Relaxed point defects in TeO2 (P41212)

Each is one defect in a periodic cell, named by the atoms that it adds and removes. Nearby atoms may have rearranged, and its site needn't be the most stable one. Unless it was free, the lattice is the bulk crystal's, which may come from another functional.

Te in place of one O atom (O31Te17, charge +4), loosely relaxed in r2SCAN:
48
Lattice="-9.691 0 0 0 -9.691 0 -4.8455 -4.8455 7.7013" pbc="T T T"
O -8.212 -6.397 0.174
O -3.083 -1.398 0.326
O -3.127 -6.161 0.396
O -7.862 -1.127 0.506
Te -9.413 -7.408 1.251
O -8.897 -3.658 1.268
O -4.088 -8.699 1.383
O -4.152 -3.713 1.401
Te -2.555 -2.419 1.851
Te -7.437 -2.327 1.945
Te -2.799 -7.166 1.964
O -11.158 -10.431 2.467
O -6.228 -10.349 2.62
Te -6.381 -7.371 2.576
O -8.313 -7.303 2.889
O -1.962 -5.486 2.883
O -6.48 -5.492 2.981
O -4.298 -6.72 3.08
O -3.804 -11.7 3.261
O -8.703 -11.593 3.277
Te -4.783 -10.082 3.805
Te -9.891 -9.947 3.787
Te -10.107 -4.93 3.808
Te -5.005 -4.709 3.98
O -11.356 -8.419 4.248
O -6.463 -3.418 4.336
O -6.326 -8.112 4.375
O -11.184 -3.486 4.437
O -10.249 -6.063 5.297
O -10.339 -10.809 5.388
O -5.45 -10.832 5.386
O -5.455 -5.738 5.521
Te -11.888 -7.406 5.729
Te -11.931 -12.199 5.939
Te -7.147 -12.178 5.864
Te -7.255 -7.233 5.93
O -13.141 -9.001 6.172
O -13.141 -4.216 6.198
O -8.345 -4.138 6.211
O -8.234 -8.935 6.282
O -5.936 -12.891 7.125
O -10.737 -7.953 7.122
O -5.886 -7.763 7.114
O -10.747 -12.786 7.26
Te -14.336 -5.007 7.446
Te -9.55 -14.435 7.545
Te -4.73 -9.422 7.47
Te -9.525 -9.533 7.586

Te in place of one O atom (O31Te17, charge -2), loosely relaxed in r2SCAN:
48
Lattice="-9.691 0 0 0 -9.691 0 -4.8455 -4.8455 7.7013" pbc="T T T"
Te -4.715 -0.025 0.007
O -7.49 -5.785 0.248
O -2.933 -5.978 0.356
O -8.042 -1.299 0.459
O -3.141 -1.257 0.594
O -4.136 -8.476 1.287
Te -6.239 -6.715 1.413
O -8.954 -3.698 1.399
O -4.191 -3.734 1.415
Te -9.022 -8.017 1.873
Te -2.493 -7.052 1.895
Te -7.461 -2.361 1.92
Te -2.619 -2.368 2.065
O -6.238 -10.342 2.454
O -11.135 -10.451 2.628
O -11.044 -5.54 2.598
O -6.355 -5.203 2.714
O -3.901 -6.485 3.037
O -8.646 -11.55 3.293
O -3.901 -11.548 3.327
Te -5.119 -9.784 3.851
O -8.658 -6.607 3.852
Te -4.915 -4.819 3.911
Te -9.894 -9.893 3.958
Te -9.767 -5.097 3.997
O -6.551 -8.446 4.309
O -11.626 -3.604 4.315
O -11.347 -8.378 4.378
O -6.557 -3.622 4.483
O -5.327 -6.146 5.156
O -5.682 -10.854 5.318
O -10.62 -11.028 5.387
O -10.612 -5.889 5.514
Te -12.154 -12.275 5.785
Te -7.228 -12.231 5.84
Te -12.031 -7.38 5.838
Te -7.017 -7.343 5.785
O -13.288 -9.048 6.134
O -8.368 -8.691 6.195
O -13.431 -4.327 6.201
O -8.477 -4.261 6.278
O -11.017 -12.983 7.172
O -6.115 -12.831 7.216
O -5.896 -8.128 7.166
O -10.956 -7.956 7.275
Te -14.261 -9.64 7.634
Te -9.471 -9.579 7.578
Te -4.848 -4.884 7.634

Te in place of one O atom (O31Te17, charge +3, atomic moments summing to 0.7 μB), loosely relaxed in r2SCAN:
48
Lattice="-9.691 0 0 0 -9.691 0 -4.8455 -4.8455 7.7013" pbc="T T T"
O -3.105 -6.007 0.537
O -7.787 -1.129 0.515
O -3.066 -1.042 0.531
O -8.239 -6.535 0.83
Te -9.62 -7.887 1.286
O -9.002 -3.544 1.342
O -4.355 -8.356 1.443
O -4.066 -3.538 1.363
Te -2.517 -2.23 1.874
Te -2.796 -7.12 2.024
Te -7.381 -2.327 1.968
Te -6.95 -7.175 2.339
O -10.893 -10.266 2.379
O -6.097 -5.451 2.426
O -6.11 -10.431 2.516
O -10.929 -5.639 2.511
O -8.582 -11.497 3.326
O -3.619 -11.47 3.365
O -3.828 -6.481 3.464
O -8.306 -6.694 3.573
Te -9.805 -9.883 3.879
Te -4.888 -9.92 3.851
Te -9.849 -4.946 3.866
Te -4.966 -4.795 3.919
O -11.349 -8.507 4.335
O -6.487 -8.348 4.277
O -11.385 -3.67 4.261
O -6.634 -3.535 4.272
O -5.72 -5.906 5.238
O -10.451 -10.994 5.273
O -5.517 -10.88 5.333
O -10.316 -6.056 5.322
Te -11.962 -12.296 5.711
Te -7.258 -7.367 5.714
Te -7.168 -12.217 5.773
Te -11.871 -7.412 5.771
O -13.25 -4.517 5.944
O -8.363 -9.06 6.199
O -13.13 -9.078 6.337
O -8.453 -4.091 6.284
O -5.914 -12.999 7.005
O -5.977 -7.929 7.065
O -10.938 -12.887 7.158
O -10.724 -7.915 7.173
Te -14.286 -5.244 7.348
Te -4.788 -9.404 7.59
Te -9.579 -14.389 7.682
Te -9.506 -9.499 7.666

Te in place of one O atom (O31Te17, charge +1, atomic moments summing to 0.7 μB), loosely relaxed in r2SCAN:
48
Lattice="-9.691 0 0 0 -9.691 0 -4.8455 -4.8455 7.7013" pbc="T T T"
O -3.063 -5.981 0.47
O -7.956 -1.23 0.464
O -3.012 -1.094 0.528
O -7.867 -6.033 0.636
O -4.085 -3.524 1.332
O -4.214 -8.409 1.369
O -9.067 -3.549 1.401
Te -9.333 -8.134 1.651
Te -2.679 -7.085 1.942
Te -7.438 -2.335 1.925
Te -2.543 -2.276 1.923
Te -6.924 -6.847 2.095
O -5.993 -5.105 2.331
O -6.147 -10.407 2.44
O -10.989 -10.414 2.545
O -10.917 -5.563 2.496
O -8.583 -11.509 3.347
O -3.714 -11.493 3.336
O -3.821 -6.455 3.297
O -8.123 -6.378 3.515
Te -4.996 -9.894 3.833
Te -9.843 -4.916 3.893
Te -4.909 -4.744 3.885
Te -9.852 -9.965 3.983
O -6.588 -8.524 4.299
O -6.631 -3.583 4.25
O -11.388 -8.565 4.381
O -11.466 -3.721 4.374
O -5.62 -5.99 5.115
O -5.529 -10.949 5.297
O -10.295 -6.146 5.252
O -10.467 -11.082 5.387
Te -7.175 -7.427 5.694
Te -12.029 -12.357 5.838
Te -7.167 -12.27 5.752
Te -11.919 -7.421 5.774
O -13.305 -4.444 6.1
O -8.423 -9.029 6.209
O -8.517 -4.157 6.22
O -13.177 -9.031 6.316
O -6.026 -13.034 7.014
O -5.961 -8.022 7.069
O -10.791 -7.922 7.195
O -10.977 -12.967 7.255
Te -4.806 -5.105 7.405
Te -9.542 -14.453 7.69
Te -14.391 -9.513 7.665
Te -9.525 -9.51 7.675

Te in place of one O atom (O31Te17, charge -1, atomic moments summing to 0.7 μB), loosely relaxed in r2SCAN:
48
Lattice="-9.691 0 0 0 -9.691 0 -4.8455 -4.8455 7.7013" pbc="T T T"
Te -4.667 -0.045 0.025
O -7.468 -5.772 0.224
O -2.978 -5.966 0.414
O -7.998 -1.274 0.453
O -3.084 -1.227 0.595
O -4.138 -8.486 1.317
Te -6.357 -6.806 1.386
O -8.978 -3.662 1.37
O -4.167 -3.633 1.442
Te -9.031 -7.963 1.893
Te -2.533 -7.05 1.918
Te -7.461 -2.355 1.918
Te -2.569 -2.334 2.079
O -6.217 -10.368 2.448
O -11.093 -10.413 2.63
O -11.045 -5.546 2.617
O -6.35 -5.227 2.629
O -3.908 -6.514 3.102
O -8.641 -11.547 3.299
O -3.839 -11.5 3.355
O -8.64 -6.606 3.842
Te -5.106 -9.806 3.851
Te -4.972 -4.85 3.905
Te -9.865 -9.913 3.988
Te -9.765 -5.084 3.99
O -6.63 -8.508 4.305
O -11.572 -3.565 4.306
O -11.327 -8.377 4.374
O -6.59 -3.642 4.454
O -5.465 -6.166 5.152
O -5.651 -10.885 5.311
O -10.577 -11 5.437
O -10.587 -5.879 5.514
Te -7.068 -7.373 5.743
Te -12.148 -12.269 5.775
Te -7.213 -12.247 5.843
Te -12.007 -7.365 5.814
O -13.284 -9.018 6.136
O -13.434 -4.349 6.132
O -8.42 -8.865 6.228
O -8.464 -4.252 6.286
O -5.939 -8.127 7.129
O -11.064 -13.006 7.19
O -6.087 -12.839 7.209
O -10.903 -7.946 7.243
Te -14.298 -9.6 7.609
Te -9.494 -9.499 7.644
Te -4.802 -4.879 7.616
